Relaxed surfaces of V9SiO25 (P-1)

Miller indices refer to the conventional cell with roughly a = 11.4 Å, b = 17.7 Å, c = 5.6 Å, alpha = 50.7°, beta = 90.0°, gamma = 90.0°. A slab's termination, or an adsorbate's site, needn't be the most stable one. Unless it was free, the lattice is the bulk crystal's, which may come from another functional.

A (001) slab with H added as an adsorbate (1 H, 100 O, 4 Si and 36 V atoms, net moment 3 μB), relaxed in r2SCAN+U with the first 50 atoms held:
141
Lattice="11.425 0 0 0.0032 17.631 0 0 0 23.2221" pbc="T T F"
O 0.903 7.926 5.995
O 4.583 7.949 6.032
O 1.171 0.77 6.121
O 4.621 0.853 6.108
O 4.532 4.369 6.077
O 1.182 4.518 6.101
O 4.472 11.459 6.116
O 4.625 15.041 6.077
O 1.161 15.125 6.088
O 1.237 11.326 6.158
V 4.561 4.395 7.636
Si 1.013 7.927 7.642
V 4.43 7.933 7.582
V 1.174 14.999 7.642
V 4.617 15.018 7.637
V 1.178 0.881 7.676
V 4.617 0.86 7.668
V 1.158 4.477 7.658
V 1.167 11.378 7.713
V 4.549 11.46 7.674
O 2.688 7.928 7.854
O 10.68 7.926 8.024
O 0.719 13.247 8.022
O 8.597 13.178 8.036
O 2.89 0.853 8.125
O 0.727 2.634 8.06
O 5 2.629 8.149
O 8.595 2.689 8.075
O 2.854 4.348 8.141
O 6.533 4.422 8.139
O 4.899 6.171 8.1
O 8.564 6.211 8.137
O 6.483 7.932 8.117
O 8.567 9.645 8.138
O 4.894 9.684 8.134
O 6.528 11.435 8.139
O 5.002 13.248 8.115
O 2.887 15.017 8.09
O 6.624 14.999 8.145
O 10.583 15.097 8.139
O 10.586 0.787 8.167
O 6.619 0.877 8.186
O 10.641 4.427 8.182
O 0.814 6.264 8.162
O 0.808 9.583 8.167
O 10.638 11.43 8.185
O 2.855 11.525 8.227
O 5.035 16.749 8.166
O 0.721 16.75 8.289
O 8.747 16.754 8.423
V 10.278 2.581 8.635
V 6.91 13.219 8.637
V 10.273 13.301 8.611
V 6.915 2.654 8.675
V 6.847 6.194 8.651
V 10.263 6.164 8.656
V 6.848 9.666 8.656
V 10.263 9.693 8.657
V 7.012 16.746 8.738
Si 10.42 16.753 8.674
O 10.22 2.59 10.2
O 7.012 2.674 10.247
O 6.882 6.208 10.224
O 10.236 6.237 10.226
O 10.221 9.613 10.229
O 6.888 9.651 10.228
O 6.99 13.223 10.207
O 10.197 13.316 10.179
O 6.883 16.723 10.304
O 10.428 16.732 10.336
O 1.026 11.478 10.366
O 4.588 11.487 10.375
O 1.264 0.941 10.456
O 4.556 0.925 10.484
O 1.221 4.4 10.457
O 4.56 4.363 10.473
O 4.399 7.895 10.472
O 1.266 7.999 10.53
O 1.272 14.872 10.502
O 4.476 15.008 10.488
V 4.453 11.467 11.94
V 1.202 0.882 12.028
V 1.19 4.429 12.031
V 4.601 4.376 12.045
V 4.526 7.921 12.04
Si 1.042 11.462 12.027
V 4.605 0.917 12.056
V 1.183 8.008 12.095
V 1.194 14.903 12.07
V 4.55 14.999 12.058
O 2.72 11.458 12.25
O 10.733 11.468 12.413
O 6.569 0.893 12.546
O 0.816 6.16 12.536
O 4.834 9.709 12.499
O 6.425 11.462 12.52
O 4.836 13.213 12.535
O 8.618 16.685 12.473
O 0.834 16.766 12.487
O 2.887 0.944 12.587
O 10.672 0.976 12.555
O 4.981 2.649 12.594
O 0.754 2.659 12.585
O 10.651 4.336 12.563
O 2.882 4.356 12.565
O 6.565 4.411 12.557
O 4.912 6.145 12.554
O 8.607 6.243 12.588
O 6.438 7.947 12.567
O 8.561 9.721 12.592
O 0.871 9.81 12.557
O 0.886 13.112 12.569
O 8.572 13.199 12.623
O 6.455 14.966 12.587
O 4.93 16.779 12.572
O 8.79 2.647 12.661
O 2.856 7.899 12.679
O 10.734 7.958 12.682
O 2.862 15.03 12.656
O 10.751 14.957 12.654
V 7.082 2.651 13.03
Si 10.449 2.651 13.047
V 6.828 9.72 13.032
V 10.272 9.715 13.042
V 6.921 16.751 13.015
V 10.31 16.818 12.984
V 10.304 6.109 13.073
V 6.89 6.178 13.057
V 6.838 13.193 13.058
V 10.288 13.216 13.059
O 10.241 16.853 14.542
O 7.048 2.647 14.595
O 10.275 6.055 14.631
O 6.899 6.173 14.617
O 6.811 9.74 14.592
O 10.276 9.843 14.596
O 10.309 13.103 14.614
O 6.815 13.162 14.618
O 7.001 16.766 14.574
O 10.57 2.65 14.666
H 9.767 2.638 15.191

A (001) slab (100 O, 4 Si and 36 V atoms, net moment 4 μB), relaxed in r2SCAN+U with the first 50 atoms held:
140
Lattice="11.425 0 0 0.0032 17.631 0 0 0 23.2221" pbc="T T F"
O 0.903 7.926 5.995
O 4.583 7.949 6.032
O 1.171 0.77 6.121
O 4.621 0.853 6.108
O 4.532 4.369 6.077
O 1.182 4.518 6.101
O 4.472 11.459 6.116
O 4.625 15.041 6.077
O 1.161 15.125 6.088
O 1.237 11.326 6.158
V 4.561 4.395 7.636
Si 1.013 7.927 7.642
V 4.43 7.933 7.582
V 1.174 14.999 7.642
V 4.617 15.018 7.637
V 1.178 0.881 7.676
V 4.617 0.86 7.668
V 1.158 4.477 7.658
V 1.167 11.378 7.713
V 4.549 11.46 7.674
O 2.688 7.928 7.854
O 10.68 7.926 8.024
O 0.719 13.247 8.022
O 8.597 13.178 8.036
O 2.89 0.853 8.125
O 0.727 2.634 8.06
O 5 2.629 8.149
O 8.595 2.689 8.075
O 2.854 4.348 8.141
O 6.533 4.422 8.139
O 4.899 6.171 8.1
O 8.564 6.211 8.137
O 6.483 7.932 8.117
O 8.567 9.645 8.138
O 4.894 9.684 8.134
O 6.528 11.435 8.139
O 5.002 13.248 8.115
O 2.887 15.017 8.09
O 6.624 14.999 8.145
O 10.583 15.097 8.139
O 10.586 0.787 8.167
O 6.619 0.877 8.186
O 10.641 4.427 8.182
O 0.814 6.264 8.162
O 0.808 9.583 8.167
O 10.638 11.43 8.185
O 2.855 11.525 8.227
O 5.035 16.749 8.166
O 0.721 16.75 8.289
O 8.747 16.754 8.423
V 10.275 2.582 8.637
V 6.91 13.219 8.637
V 10.273 13.3 8.61
V 6.914 2.654 8.677
V 6.846 6.194 8.651
V 10.263 6.164 8.655
V 6.848 9.666 8.656
V 10.263 9.693 8.657
V 7.012 16.746 8.738
Si 10.42 16.753 8.673
O 10.203 2.592 10.202
O 7.022 2.674 10.247
O 6.88 6.206 10.223
O 10.237 6.237 10.226
O 10.221 9.615 10.229
O 6.888 9.652 10.228
O 6.99 13.222 10.207
O 10.197 13.314 10.179
O 6.88 16.725 10.303
O 10.426 16.73 10.334
O 1.026 11.477 10.365
O 4.584 11.486 10.376
O 4.564 0.919 10.485
O 1.277 0.975 10.452
O 1.237 4.364 10.452
O 4.569 4.367 10.474
O 4.402 7.898 10.47
O 1.269 8.001 10.519
O 1.274 14.868 10.491
O 4.477 15.004 10.486
V 4.45 11.467 11.942
V 1.212 0.888 12.023
V 1.2 4.421 12.024
V 4.607 4.379 12.046
V 4.525 7.923 12.038
Si 1.04 11.46 12.026
V 4.611 0.911 12.057
V 1.182 8.005 12.083
V 1.193 14.904 12.059
V 4.549 14.995 12.056
O 2.717 11.457 12.254
O 10.737 11.467 12.421
O 10.667 0.996 12.498
O 10.646 4.315 12.5
O 0.816 6.149 12.509
O 4.831 9.709 12.501
O 0.871 9.804 12.548
O 6.424 11.461 12.516
O 4.833 13.212 12.536
O 8.613 16.687 12.457
O 0.834 16.775 12.46
O 2.895 0.935 12.587
O 6.565 0.894 12.571
O 4.977 2.647 12.59
O 0.786 2.658 12.637
O 2.891 4.363 12.565
O 6.56 4.407 12.585
O 4.916 6.149 12.555
O 8.6 6.239 12.571
O 6.438 7.95 12.562
O 8.564 9.721 12.589
O 0.886 13.116 12.56
O 8.575 13.197 12.619
O 2.859 15.034 12.649
O 6.456 14.961 12.58
O 10.752 14.963 12.642
O 4.934 16.773 12.572
O 2.853 7.893 12.672
O 10.734 7.949 12.668
O 8.776 2.646 12.824
V 10.308 16.831 12.949
Si 10.453 2.651 13.022
V 10.301 6.092 13.036
V 6.83 9.721 13.029
V 10.274 9.707 13.037
V 6.92 16.745 13.018
V 7.036 2.649 13.107
V 6.888 6.182 13.062
V 6.84 13.191 13.054
V 10.291 13.221 13.054
O 10.253 16.881 14.505
O 10.287 6.023 14.592
O 6.909 6.196 14.621
O 6.814 9.741 14.589
O 10.28 9.826 14.592
O 10.313 13.116 14.61
O 6.818 13.161 14.614
O 7.011 16.741 14.575
O 6.894 2.644 14.658
O 10.576 2.653 14.67
